Relaxed point defects in CaY2S4 (Pnma)

Each is one defect in a periodic cell, named by the atoms that it adds and removes. Nearby atoms may have rearranged, and its site needn't be the most stable one. Unless it was free, the lattice is the bulk crystal's, which may come from another functional.

Y in place of one S atom (Ca12S47Y25, charge -1), loosely relaxed in r2SCAN:
84
Lattice="0 -11.782 0 -11.9978 0 0 0 0 -14.0913" pbc="T T T"
S -10.188 -1.008 -13.881
S -10.334 -8.838 -13.819
S -10.405 -4.892 -13.78
Y -0.987 -8.86 -12.843
S -7.149 -4.896 -12.845
Y -1.006 -4.913 -12.803
Y -1 -0.962 -12.846
S -7.141 -8.801 -12.698
Y -5.284 -10.798 -12.403
Y -5.241 -6.852 -12.37
Y -5.23 -2.964 -12.355
S -7.157 -1.013 -12.4
Ca -9.2 -6.857 -11.88
Ca -9.208 -10.776 -11.828
Ca -9.216 -2.992 -11.821
S -3.463 -8.849 -11.573
S -3.442 -0.962 -11.585
S -3.457 -4.911 -11.517
S -0.084 -10.815 -11.28
S -0.127 -6.895 -11.268
S -0.117 -2.911 -11.278
S -6.154 -6.896 -9.861
S -6.11 -10.768 -9.835
S -6.087 -2.97 -9.814
S -9.456 -8.855 -9.553
S -9.472 -4.922 -9.589
S -9.459 -0.985 -9.517
Ca -3.21 -10.797 -9.283
Ca -3.202 -6.879 -9.263
Ca -3.188 -2.969 -9.251
Y -11.241 -6.894 -8.751
Y -11.247 -10.818 -8.722
Y -11.245 -2.951 -8.745
Y -7.007 -8.845 -8.259
S -1.128 -8.843 -8.327
Y -7.02 -4.927 -8.312
S -1.127 -4.921 -8.318
Y -6.981 -0.979 -8.282
S -1.123 -0.997 -8.329
S -4.337 -8.777 -7.392
S -4.364 -4.964 -7.37
S -4.316 -1.016 -7.414
S -7.582 -2.959 -6.455
S -7.596 -6.875 -6.434
S -7.5 -10.836 -6.236
S -11.02 -10.802 -6.06
S -11.031 -6.838 -6.075
S -11.056 -2.99 -6.077
Y -4.752 -10.778 -5.669
Y -0.899 -8.835 -5.6
Y -0.945 -4.92 -5.581
Y -4.936 -3.005 -5.595
Y -0.95 -0.98 -5.592
Y -4.993 -6.877 -5.508
Ca -9.369 -1.131 -4.931
Ca -9.288 -8.703 -4.832
Ca -9.122 -4.905 -4.756
S -2.392 -10.78 -4.385
S -2.472 -6.89 -4.438
S -2.447 -2.955 -4.448
S -5.346 -1.073 -3.896
S -5.504 -8.841 -3.777
S -5.493 -4.889 -3.817
Y -6.982 -11.002 -3.408
S -11.619 -8.814 -3.197
S -11.628 -4.931 -3.215
S -11.636 -0.98 -3.209
S -8.51 -2.936 -2.677
S -8.475 -6.775 -2.636
Ca -2.954 -8.791 -2.302
Ca -3.031 -4.908 -2.305
Ca -3.078 -0.994 -2.243
Y -10.757 -10.778 -1.651
Y -11.017 -2.968 -1.569
Y -10.966 -6.856 -1.516
Y -6.845 -4.819 -1.512
Y -6.969 -8.569 -1.291
S -5.467 -10.903 -1.036
S -4.956 -6.802 -0.949
S -5.111 -2.802 -0.926
Y -7.409 -1.181 -0.906
S -1.552 -10.807 -0.628
S -1.574 -6.871 -0.572
S -1.618 -2.944 -0.571

Y in place of one S atom (Ca12S47Y25, charge +2, atomic moments summing to 0.5 μB), loosely relaxed in r2SCAN:
84
Lattice="0 -11.782 0 -11.9978 0 0 0 0 -14.0913" pbc="T T T"
S -10.409 -8.783 -13.577
S -10.389 -0.961 -13.565
S -10.442 -4.883 -13.541
Y -4.484 -10.734 -13.133
S -6.806 -9.123 -12.97
S -7.065 -4.937 -13.039
S -6.804 -0.828 -13.029
Y -1.01 -8.765 -12.57
Y -1.048 -4.888 -12.608
Y -5.19 -3.045 -12.559
Y -0.985 -0.983 -12.597
Y -5.204 -6.945 -12.517
Ca -9.422 -10.718 -11.839
Ca -9.061 -6.814 -11.766
Ca -9.048 -2.949 -11.805
S -3.558 -4.932 -11.451
S -3.487 -0.977 -11.464
S -3.508 -8.87 -11.383
S -0.274 -10.77 -10.96
S -0.351 -6.826 -10.927
S -0.376 -2.931 -10.938
Y -5.911 -0.124 -10.586
S -6.516 -6.908 -10.216
S -6.527 -2.77 -10.177
S -9.539 -0.908 -9.664
S -9.532 -8.829 -9.646
S -9.535 -4.86 -9.64
Ca -2.917 -6.835 -9.304
Ca -2.899 -2.936 -9.334
Ca -2.691 -10.706 -9.23
Y -7.009 -4.892 -8.558
Y -11.157 -2.929 -8.552
Y -11.097 -10.757 -8.479
Y -7.075 -8.801 -8.47
Y -11.103 -6.828 -8.525
S -0.986 -8.787 -8.07
S -1.022 -4.885 -8.079
Y -7.377 -1.099 -8.082
S -1.04 -0.946 -8.08
S -4.643 -0.824 -7.846
S -4.448 -8.848 -7.65
S -4.422 -4.871 -7.628
S -7.629 -6.852 -6.71
S -7.73 -10.715 -6.61
S -7.671 -3.161 -6.549
S -10.925 -10.777 -5.779
S -10.902 -6.85 -5.807
S -10.92 -2.91 -5.837
Y -5.042 -10.76 -5.726
Y -5.008 -6.867 -5.749
Y -4.995 -2.97 -5.733
Y -0.787 -8.811 -5.377
Y -0.793 -4.882 -5.39
Y -0.787 -0.953 -5.395
Ca -8.823 -8.796 -4.774
Ca -8.883 -4.95 -4.732
Ca -8.942 -0.99 -4.655
S -2.55 -10.79 -4.565
S -2.542 -6.85 -4.507
S -2.542 -2.908 -4.512
S -5.95 -1.007 -4.258
S -5.892 -8.783 -4.166
S -5.747 -4.91 -4.114
S -11.895 -8.823 -2.859
S -11.832 -4.876 -2.907
S -11.845 -0.954 -2.877
S -8.555 -10.801 -2.509
S -8.524 -6.879 -2.515
S -8.518 -2.958 -2.507
Ca -2.845 -8.789 -2.302
Ca -2.786 -0.994 -2.284
Ca -2.852 -4.899 -2.229
Y -6.75 -0.991 -1.673
S -4.87 -10.82 -1.636
Y -6.794 -8.855 -1.607
Y -6.757 -4.93 -1.642
Y -11.003 -10.77 -1.335
Y -11.012 -6.829 -1.332
Y -10.994 -2.941 -1.318
S -4.903 -6.917 -1.152
S -4.89 -2.941 -1.176
S -1.774 -10.768 -0.258
S -1.619 -6.851 -0.343
S -1.611 -2.909 -0.344

Y in place of one S atom (Ca12S47Y25, charge +4, atomic moments summing to 0.7 μB), loosely relaxed in r2SCAN:
84
Lattice="0 -11.782 0 -11.9978 0 0 0 0 -14.0913" pbc="T T T"
S -10.406 -8.77 -13.595
S -10.392 -0.963 -13.575
S -10.434 -4.877 -13.548
Y -4.451 -10.778 -13.203
S -6.773 -0.87 -13.051
S -7.033 -4.934 -13.007
S -6.756 -9.247 -12.886
Y -1.003 -8.765 -12.574
Y -1.038 -4.892 -12.607
Y -5.124 -3.07 -12.62
Y -0.954 -0.985 -12.594
Y -5.195 -6.976 -12.485
Ca -9.495 -10.708 -11.882
Ca -9.128 -6.787 -11.762
Ca -9.015 -2.944 -11.831
S -3.518 -0.955 -11.469
S -3.519 -8.932 -11.386
S -3.553 -4.948 -11.439
S -0.256 -10.77 -10.958
S -0.316 -6.833 -10.94
S -0.394 -2.92 -10.935
Y -5.948 -0.12 -10.613
S -6.526 -6.91 -10.203
S -6.477 -2.728 -10.179
S -9.481 -8.83 -9.662
S -9.409 -0.858 -9.678
S -9.512 -4.832 -9.641
Ca -2.89 -6.833 -9.293
Ca -2.903 -2.941 -9.32
Ca -2.656 -10.702 -9.235
Y -6.979 -4.875 -8.569
Y -11.15 -2.918 -8.571
Y -11.05 -10.74 -8.473
Y -11.095 -6.814 -8.527
Y -7.14 -8.601 -8.318
S -0.966 -8.784 -8.084
S -1.005 -4.875 -8.096
S -1.019 -0.933 -8.099
Y -7.346 -1.181 -7.977
S -4.683 -0.687 -7.982
S -4.498 -8.802 -7.674
S -4.411 -4.843 -7.593
S -7.75 -10.684 -6.751
S -7.641 -6.751 -6.641
S -7.674 -3.223 -6.52
S -10.928 -2.9 -5.857
S -10.916 -10.782 -5.777
S -10.909 -6.855 -5.814
Y -5.053 -10.73 -5.75
Y -4.968 -6.863 -5.709
Y -5.004 -3.03 -5.63
Y -0.788 -8.814 -5.393
Y -0.804 -4.88 -5.407
Y -0.806 -0.945 -5.42
Ca -8.88 -8.812 -4.721
Ca -8.991 -4.945 -4.663
S -2.568 -10.789 -4.593
S -2.526 -6.856 -4.494
S -2.539 -2.897 -4.503
Ca -9.112 -1.004 -4.546
S -6.061 -0.979 -4.357
S -5.936 -8.79 -4.176
S -5.727 -4.946 -4.055
S -11.888 -8.828 -2.876
S -11.804 -4.871 -2.935
S -11.801 -0.956 -2.91
S -8.555 -10.819 -2.492
S -8.529 -6.905 -2.492
S -8.524 -2.983 -2.487
Ca -2.831 -8.784 -2.313
Ca -2.726 -0.998 -2.283
Ca -2.849 -4.908 -2.233
S -4.859 -10.846 -1.674
Y -6.741 -1.032 -1.738
Y -6.808 -8.884 -1.591
Y -6.781 -4.97 -1.609
Y -11.004 -10.763 -1.345
Y -11.028 -6.826 -1.341
Y -11.006 -2.948 -1.314
S -4.887 -2.963 -1.219
S -4.931 -6.97 -1.11
S -1.776 -10.775 -0.261
S -1.631 -6.852 -0.339
S -1.624 -2.906 -0.332

Y in place of one Ca atom (Ca23S96Y49, charge +1), relaxed in r2SCAN:
168
Lattice="-11.9978 -11.782 0 11.9978 -11.782 0 0 -11.782 14.0913" pbc="T T T"
S 1.593 -20.669 0.549
S 1.561 -16.694 0.512
S 1.556 -12.765 0.511
S -10.405 -12.713 0.549
S 1.556 -8.834 0.51
S 1.56 -4.905 0.511
S -7.106 -16.689 1.083
S 4.891 -16.693 1.083
S 4.894 -12.766 1.082
S -7.154 -12.718 1.099
S -7.154 -8.882 1.099
S 4.895 -8.833 1.082
Y -1.074 -20.62 1.374
Y -1.07 -16.689 1.373
Y -1.07 -12.764 1.377
Y 10.924 -12.762 1.374
Y -1.07 -8.836 1.376
Y -1.071 -4.911 1.373
Y -5.249 -18.654 1.601
Y -5.263 -14.726 1.615
Y 6.748 -14.727 1.601
Y -5.231 -10.8 1.6
Y 6.744 -10.8 1.599
Y -5.263 -6.874 1.615
Y 2.948 -22.582 2.297
Ca 2.953 -18.617 2.297
Ca -9.045 -14.765 2.297
Ca 2.961 -14.718 2.301
Ca 2.96 -10.8 2.3
Ca 2.961 -6.881 2.301
S -3.56 -20.626 2.572
S -3.574 -16.682 2.561
S 8.423 -16.699 2.562
S -3.583 -12.756 2.58
S 8.437 -12.756 2.572
S -3.583 -8.844 2.58
S -0.339 -22.582 3.012
S -0.443 -18.656 3.043
S 11.555 -14.725 3.043
S -0.455 -14.727 3.054
S -0.444 -10.8 3.056
S -0.455 -6.872 3.054
S -6.635 -10.8 3.903
S -6.447 -18.654 3.99
S 5.519 -18.656 3.982
S -6.478 -14.724 3.982
S 5.551 -14.727 3.99
S 5.549 -10.8 3.989
S 2.429 -24.51 4.398
S 2.429 -20.654 4.398
S -9.567 -16.685 4.477
S 2.431 -16.696 4.477
S 2.433 -12.766 4.479
S 2.433 -8.833 4.479
Ca -3.045 -18.651 4.742
Ca 8.966 -18.654 4.744
Ca -3.032 -14.728 4.744
Ca 8.953 -14.73 4.742
Ca -3.055 -22.582 4.756
Ca -2.963 -10.8 4.755
Y 0.744 -26.513 5.433
Y 0.744 -18.65 5.432
Y 0.752 -14.729 5.443
Y 0.764 -10.8 5.45
Y 0.752 -6.871 5.442
Y 0.74 -22.582 5.458
Y -7.061 -20.619 5.668
Y 4.922 -20.613 5.665
Y -7.065 -16.694 5.669
Y 4.933 -16.687 5.669
Y -7.076 -12.768 5.665
Y 4.937 -12.762 5.668
S -1.1 -24.538 5.946
S -1.1 -20.626 5.946
S -1.103 -16.7 5.956
S 10.895 -16.682 5.956
S -1.1 -12.765 5.966
S -1.1 -8.834 5.966
S -4.432 -24.549 6.538
S -4.432 -20.614 6.537
S 7.543 -20.633 6.504
S -4.439 -16.684 6.53
S 7.559 -16.697 6.53
S -4.455 -12.748 6.504
S 4.424 -22.581 7.533
S 4.425 -18.661 7.542
S -7.573 -14.72 7.541
S -7.563 -18.653 7.553
S 4.434 -14.728 7.552
S 4.433 -10.799 7.552
S 1.101 -26.506 8.124
S 1.105 -22.582 8.136
S -10.893 -18.655 8.132
S 1.102 -18.657 8.124
S 1.104 -14.726 8.133
S 1.105 -10.8 8.142
Y -4.938 -22.582 8.419
Y 7.055 -22.582 8.411
Y -4.936 -18.65 8.421
Y 7.058 -18.659 8.413
Y -4.94 -14.722 8.413
Y 7.061 -14.731 8.421
Y -0.751 -28.475 8.649
Y -0.756 -24.546 8.649
Y -0.756 -20.617 8.648
Y -0.751 -16.688 8.649
Y -0.749 -12.764 8.655
Y -0.749 -8.835 8.655
Ca -8.959 -20.617 9.342
Ca -8.962 -16.691 9.348
Ca 3.036 -16.69 9.348
Ca 3.039 -12.764 9.342
Ca 3.036 -24.546 9.356
Ca 3.036 -20.617 9.356
S -2.435 -26.512 9.613
S -2.438 -22.581 9.612
S -2.435 -18.651 9.613
S 9.558 -18.657 9.605
S -2.44 -14.724 9.605
S -2.438 -10.799 9.604
S -5.555 -24.546 10.097
S 6.436 -24.543 10.087
S -5.554 -20.617 10.097
S 6.436 -20.621 10.088
S -5.554 -16.684 10.095
S 6.444 -16.698 10.095
S 0.447 -28.483 11.044
S 0.441 -24.546 11.038
S 0.441 -20.617 11.038
S 0.447 -16.68 11.044
S -11.554 -20.609 11.051
S 0.443 -12.772 11.051
S 3.563 -26.511 11.527
S -8.441 -22.581 11.523
S 3.562 -22.582 11.528
S -8.436 -18.657 11.53
S 3.563 -18.652 11.527
S 3.562 -14.724 11.53
Ca -2.965 -28.474 11.787
Ca -2.965 -24.546 11.789
Ca 9.028 -24.543 11.783
Ca -2.964 -20.617 11.789
Ca 9.028 -20.62 11.783
Ca -2.965 -16.689 11.787
Y 5.248 -28.474 12.486
Y -6.759 -24.541 12.478
Y 5.247 -24.546 12.484
Y -6.759 -20.622 12.478
Y 5.247 -20.618 12.484
Y 5.247 -16.69 12.486
Y 1.071 -30.431 12.722
Y 1.059 -26.508 12.715
Y -10.946 -22.581 12.698
Y 1.058 -22.582 12.717
Y 1.059 -18.655 12.715
Y 1.07 -14.732 12.722
S -4.912 -26.494 13.021
S 7.106 -26.511 13.004
S -4.908 -22.582 13.012
S 7.102 -22.582 13.001
S -4.912 -18.669 13.021
S 7.106 -18.652 13.004
S -1.553 -30.447 13.585
S -1.571 -26.511 13.582
S -1.575 -22.582 13.587
S 10.432 -22.582 13.583
S -1.571 -18.652 13.583
S -1.553 -14.716 13.585

Ca in place of one Y atom (Ca25S96Y47, charge -1), relaxed in r2SCAN:
168
Lattice="-11.9978 -11.782 0 11.9978 -11.782 0 0 -11.782 14.0913" pbc="T T T"
S 1.563 -20.616 0.491
S 1.56 -16.693 0.505
S -10.435 -12.767 0.491
S 1.557 -12.764 0.507
S 1.557 -8.838 0.507
S 1.56 -4.909 0.505
S -7.105 -16.693 1.079
S 4.893 -16.691 1.079
S -7.106 -12.769 1.081
S 4.889 -12.767 1.076
S -7.106 -8.832 1.082
S 4.889 -8.835 1.076
Y -1.061 -20.633 1.379
Y -1.07 -16.698 1.365
Y -1.071 -12.765 1.368
Y 10.937 -12.75 1.379
Y -1.071 -8.837 1.368
Y -1.07 -4.903 1.365
Y -5.251 -18.658 1.601
Y -5.248 -14.73 1.595
Y 6.747 -14.725 1.601
Y -5.264 -10.801 1.598
Y 6.742 -10.801 1.613
Y -5.247 -6.872 1.595
Ca 2.907 -22.583 2.348
Ca 2.967 -18.656 2.307
Ca -9.031 -14.728 2.307
Ca 2.957 -14.729 2.303
Ca 2.955 -10.801 2.297
Ca 2.957 -6.873 2.303
S -3.572 -20.62 2.561
S -3.568 -16.698 2.556
S 8.43 -16.686 2.556
S -3.57 -12.762 2.555
S 8.426 -12.763 2.561
S -3.57 -8.84 2.555
S -0.437 -22.583 3.024
S -0.452 -18.65 3.039
S -0.456 -14.73 3.041
S 11.545 -14.733 3.039
S -0.457 -10.801 3.045
S -0.457 -6.872 3.041
S -6.457 -18.658 3.987
S 5.593 -18.639 3.998
S -6.405 -14.743 3.998
S 5.54 -14.725 3.988
S -6.438 -10.801 3.993
S 5.503 -10.8 3.977
S 2.47 -24.612 4.43
S 2.47 -20.554 4.43
S -9.568 -16.702 4.476
S 2.43 -16.681 4.476
S 2.419 -12.763 4.475
S 2.419 -8.838 4.475
Ca -2.921 -22.583 4.743
Ca 8.948 -18.65 4.735
Ca -3.049 -14.733 4.736
Ca -3.051 -10.801 4.737
Ca -3.024 -18.668 4.752
Ca 8.974 -14.716 4.753
Y 0.745 -26.479 5.43
Y 0.745 -18.687 5.43
Y 0.742 -14.735 5.434
Y 0.738 -10.801 5.435
Y 0.742 -6.866 5.434
Ca 0.8 -22.583 5.465
Y -7.076 -20.621 5.665
Y 4.915 -20.611 5.65
Y -7.069 -16.694 5.667
Y 4.928 -16.689 5.667
Y -7.083 -12.772 5.65
Y 4.922 -12.762 5.665
S -1.141 -24.596 5.97
S -1.141 -20.569 5.97
S -1.107 -16.683 5.951
S 10.891 -16.7 5.951
S -1.113 -12.764 5.952
S -1.113 -8.837 5.952
S -4.461 -24.54 6.529
S -4.461 -20.625 6.529
S 7.557 -20.617 6.53
S -4.438 -16.699 6.535
S 7.559 -16.685 6.535
S -4.441 -12.767 6.531
S 4.43 -22.582 7.539
S -7.569 -18.655 7.554
S 4.434 -18.654 7.553
S -7.564 -14.729 7.553
S 4.428 -14.728 7.553
S 4.418 -10.8 7.553
S 1.105 -26.511 8.129
S -10.9 -18.656 8.125
S 1.105 -18.654 8.129
S 1.098 -14.727 8.126
S 1.096 -10.801 8.124
S 1.106 -22.583 8.21
Y -4.945 -22.583 8.408
Y 7.052 -22.583 8.406
Y -4.937 -18.661 8.415
Y 7.058 -18.655 8.412
Y -4.94 -14.728 8.412
Y 7.061 -14.723 8.414
Y -0.756 -28.465 8.638
Y -0.745 -24.532 8.629
Y -0.744 -20.634 8.629
Y -0.756 -16.7 8.638
Y -0.758 -12.765 8.64
Y -0.758 -8.836 8.64
Ca 3.009 -24.532 9.34
Ca -8.967 -20.617 9.344
Ca 3.009 -20.634 9.34
Ca -8.97 -16.686 9.34
Ca 3.028 -16.697 9.34
Ca 3.031 -12.766 9.344
S -2.438 -26.509 9.608
S -2.448 -22.583 9.603
S -2.437 -18.657 9.609
S 9.562 -18.654 9.604
S -2.436 -14.729 9.604
S -2.439 -10.801 9.6
S -5.559 -24.545 10.094
S 6.449 -24.545 10.092
S -5.558 -20.621 10.094
S 6.449 -20.621 10.093
S -5.553 -16.692 10.093
S 6.444 -16.692 10.092
S 0.441 -28.474 11.033
S -11.554 -20.618 11.03
S 0.441 -16.692 11.033
S 0.445 -12.764 11.029
S 0.414 -24.559 11.056
S 0.415 -20.607 11.056
S 3.562 -26.507 11.521
S -8.434 -22.582 11.519
S 3.556 -22.583 11.528
S -8.438 -18.653 11.52
S 3.562 -18.659 11.521
S 3.56 -14.731 11.52
Ca -2.961 -28.473 11.779
Ca -2.957 -24.547 11.773
Ca -2.957 -20.618 11.773
Ca 9.037 -20.621 11.784
Ca -2.961 -16.692 11.779
Ca -2.961 -12.762 11.784
Y 5.246 -28.473 12.481
Y -6.754 -24.549 12.485
Y 5.247 -24.544 12.481
Y -6.753 -20.617 12.485
Y 5.247 -20.622 12.481
Y 5.246 -16.692 12.481
Y 1.055 -30.438 12.712
Y 1.059 -26.513 12.716
Y -10.936 -22.582 12.711
Y 1.049 -22.583 12.708
Y 1.059 -18.652 12.716
Y 1.055 -14.727 12.712
S -4.897 -26.511 12.995
S 7.099 -26.509 13
S -4.9 -22.583 12.999
S 7.1 -22.583 13.01
S -4.897 -18.654 12.996
S 7.099 -18.657 13
S -1.57 -30.438 13.569
S -1.571 -26.512 13.58
S -1.574 -22.583 13.579
S 10.43 -22.583 13.561
S -1.571 -18.654 13.58
S -1.57 -14.727 13.569
